Relaxed structures from a DFT study of interstitial Cu in HfZrO4 (P-1)

They can include metastable forms and reference structures, such as a clean host or a free molecule. Learned potentials proposed many of the starting structures, and made any amorphous part.

A periodic cell (CuHf12O48Zr12, charge +1), relaxed in HSE06:
73
Lattice="-6.0065 5.1987 -5.2178 -6.0416 -5.2094 -5.2139 -3.3502 0.0228 10.493" pbc="T T T"
O -8.564 -0.885 -7.048
Zr -10.303 0.171 -6.762
Hf -7.369 -2.375 -6.338
O -8.985 1.639 -5.998
O -10.942 -1.267 -5.317
O -6.309 -3.967 -5.167
O -11.36 1.277 -5.097
O -6.227 1.261 -5.092
O -8.095 -1.73 -4.412
O -8.073 3.433 -4.413
Hf -9.83 -2.795 -4.095
Hf -9.809 2.373 -4.083
Zr -12.058 -0.216 -3.677
Zr -6.923 -0.228 -3.686
O -8.624 0.868 -3.398
O -5.313 -1.394 -2.732
O -10.472 -1.337 -2.703
O -5.333 3.846 -2.715
O -5.896 -3.897 -2.525
O -10.931 1.347 -2.464
O -5.811 1.35 -2.474
Cu -3.744 -2.252 -1.928
O -12.783 -0.871 -1.78
O -7.633 -0.876 -1.795
O -7.655 4.324 -1.8
O -2.433 -0.792 -1.73
Zr -14.505 0.215 -1.52
Zr -9.364 0.211 -1.489
Zr -4.244 0.333 -1.477
Hf -6.503 -2.412 -1.064
Hf -6.486 2.828 -1.067
O -8.217 -3.47 -0.789
O -8.19 1.729 -0.777
O -3.069 1.797 -0.804
O -10.031 -1.266 -0.087
O -4.886 -1.245 -0.111
O -5.364 1.297 0.139
O -10.501 1.277 0.151
O -12.328 -1.732 0.848
O -7.208 -1.735 0.821
O -7.208 3.483 0.822
Hf -8.951 -2.803 1.113
Hf -8.922 2.386 1.12
Zr -6.027 -0.214 1.541
Zr -0.921 -0.22 1.519
Zr -11.166 -0.202 1.556
O -7.765 -4.322 1.814
O -12.913 0.867 1.819
O -7.736 0.877 1.828
O -2.636 0.868 1.791
O -4.449 -1.352 2.516
O -9.589 -1.329 2.527
O -9.559 3.866 2.535
O -10.076 -3.834 2.739
O -4.924 1.356 2.748
O -10.032 1.36 2.775
O -6.746 -0.869 3.447
Zr -8.452 0.223 3.729
Zr -3.359 0.224 3.713
Hf -5.573 -2.383 4.17
Hf -10.565 2.817 4.229
Hf -5.568 2.826 4.155
O -7.316 -3.463 4.414
O -7.29 1.748 4.457
O -9.152 -1.26 5.134
O -4.02 -1.26 5.138
O -9.079 3.951 5.167
O -4.48 1.275 5.36
O -6.345 -1.727 6.079
Hf -8.105 -2.847 6.243
Hf -8.004 2.407 6.364
Zr -5.133 -0.197 6.767
O -6.85 0.892 7.095

A periodic cell (CuHf12O48Zr12, atomic moments summing to 0.8 μB), relaxed in r2SCAN:
73
Lattice="-6.0065 5.1987 -5.2178 -6.0416 -5.2094 -5.2139 -3.3502 0.0228 10.493" pbc="T T T"
O -8.709 -1.059 -7.113
Zr -10.408 0.194 -6.776
Hf -7.319 2.91 -6.31
Hf -7.336 -2.385 -6.23
O -9.119 1.787 -6.054
Cu -7.892 0.271 -5.972
O -10.944 -1.286 -5.311
O -6.262 -3.926 -5.089
O -11.403 1.277 -5.081
O -6.195 1.348 -5.067
O -8.107 3.462 -4.411
O -8.07 -1.839 -4.314
Hf -9.834 -2.825 -4.096
Hf -9.838 2.397 -4.091
Zr -12.059 -0.224 -3.666
Zr -6.872 -0.232 -3.647
O -8.643 0.888 -3.404
O -10.465 -1.349 -2.699
O -5.366 3.857 -2.731
O -5.291 -1.378 -2.647
O -5.898 -3.841 -2.483
O -10.959 1.363 -2.459
O -5.805 1.363 -2.449
O -12.776 -0.873 -1.764
O -2.488 -0.825 -1.769
O -7.624 4.337 -1.755
O -7.646 -0.87 -1.744
Zr -9.374 0.225 -1.493
Zr -4.24 0.238 -1.47
Zr -14.484 0.263 -1.454
Hf -6.477 2.805 -1.052
Hf -6.481 -2.368 -1.036
O -8.201 -3.453 -0.757
O -8.19 1.745 -0.76
O -3.029 1.72 -0.75
O -10.036 -1.274 -0.078
O -4.902 -1.268 -0.054
O -10.496 1.279 0.162
O -5.383 1.282 0.154
O -12.367 -1.703 0.807
O -7.216 3.465 0.847
O -7.232 -1.722 0.853
Hf -8.952 -2.797 1.144
Hf -8.932 2.396 1.141
Zr -11.173 -0.225 1.532
Zr -0.93 -0.208 1.513
Zr -6.035 -0.21 1.576
O -7.768 -4.303 1.838
O -2.662 0.844 1.825
O -12.903 0.864 1.872
O -7.778 0.883 1.856
O -4.44 -1.354 2.543
O -9.55 3.876 2.549
O -9.609 -1.32 2.552
O -10.063 -3.812 2.796
O -10.108 1.392 2.801
O -4.939 1.362 2.769
O -6.75 -0.879 3.484
Zr -8.491 0.219 3.779
Zr -3.346 0.233 3.752
Hf -5.571 -2.374 4.192
Hf -5.57 2.825 4.156
O -7.265 -3.468 4.496
O -7.272 1.746 4.474
O -8.989 -1.319 5.227
O -3.998 -1.262 5.156
O -9.123 3.978 5.158
O -4.478 1.301 5.389
O -6.286 -1.74 6.115
Hf -8.034 -2.787 6.395
Hf -8.009 2.416 6.378
Zr -5.131 -0.185 6.793
O -6.859 0.908 7.09
